Relaxed structures: Al0.875Ga0.125As/GaAs0.5P0.5 on GaAs(001)

Each layer is strained to the substrate's lattice, and an alloy is one quasirandom cell.

A superlattice of the two layers (Al21As38Ga27P10), relaxed in r2SCAN:
96
Lattice="7.9917 0 0 0 7.9917 0 0 0 33.3655" pbc="T T T"
Ga 3.995 4.031 0.732
Al 0.01 7.989 0.748
Al 3.985 7.951 0.722
Al 0 3.999 0.76
As 5.985 7.985 2.138
As 2.002 4.002 2.163
As 5.988 4.002 2.16
As 2.005 7.985 2.159
Al 2.008 1.997 3.565
Al 5.983 1.993 3.557
Al 2 5.994 3.577
Al 5.991 5.998 3.57
As 3.999 1.996 4.987
As 7.989 1.997 4.969
As 3.997 5.995 4.988
As 7.99 5.994 4.984
Al 0 0.002 6.393
Al -0.001 3.994 6.391
Al 3.996 3.996 6.397
Al 3.996 7.991 6.4
As 1.997 0.001 7.81
As 5.995 0.005 7.808
As 1.996 3.994 7.808
As 5.995 3.991 7.807
Al 1.997 1.998 9.224
Al 5.995 1.999 9.226
Al 1.996 5.993 9.22
Ga 5.994 5.993 9.22
As -0.001 1.996 10.637
As 3.997 1.992 10.634
As 0.001 5.996 10.637
As 3.994 5.999 10.637
Ga 3.997 3.995 12.046
Al 7.99 3.995 12.042
Al 4.002 0.002 12.059
Al 7.986 0 12.052
As 1.996 0.001 13.459
As 5.997 0.002 13.481
As 1.993 3.994 13.458
As 5.998 3.993 13.462
Al 1.992 1.998 14.874
Al 6 2.008 14.89
Al 2.001 5.993 14.865
Al 5.992 5.983 14.879
As 0.008 2.008 16.302
As 3.989 2.007 16.279
As 0.008 5.983 16.277
As 3.989 5.984 16.279
Ga 3.993 0.001 17.674
Ga 0.044 4.01 17.726
Ga 3.954 3.995 17.709
Ga 0.004 7.977 17.691
P 2.007 4.004 19.071
As 5.987 4.004 19.087
As 2.006 7.985 19.09
As 5.986 7.983 19.089
Ga 2.001 2.054 20.426
Ga 5.993 2 20.477
Ga 2.042 5.939 20.456
Ga 5.948 5.991 20.509
As 0.015 5.978 21.849
P 3.978 5.977 21.838
As 0.017 2.015 21.856
As 3.981 2.013 21.855
Ga 3.993 4.05 23.23
Ga 3.943 7.937 23.182
Ga 0.055 7.988 23.232
Ga 0.002 4 23.281
P 2.013 4.011 24.565
P 5.978 4.013 24.565
P 2.015 7.977 24.566
As 5.98 7.977 24.563
Ga 2.049 2.001 25.853
Ga 5.941 2.051 25.898
Ga 5.991 5.943 25.945
Ga 2.001 5.991 25.898
As 0.014 2.013 27.236
P 3.98 2.014 27.232
P 0.016 5.977 27.232
P 3.981 5.979 27.232
Ga 3.993 7.99 28.516
Ga 0.055 4.05 28.616
Ga 3.942 4 28.567
Ga 0.002 7.937 28.565
As 5.978 4.014 29.944
As 2.015 7.977 29.948
As 5.976 7.974 29.946
P 2.015 4.014 29.961
Ga 2 2.045 31.288
Ga 5.992 2.002 31.321
Ga 2.055 5.951 31.343
Ga 5.934 5.989 31.379
As 0.009 2.005 32.717
As 3.987 2.002 32.718
As 0.008 5.988 32.716
P 3.985 5.985 32.738
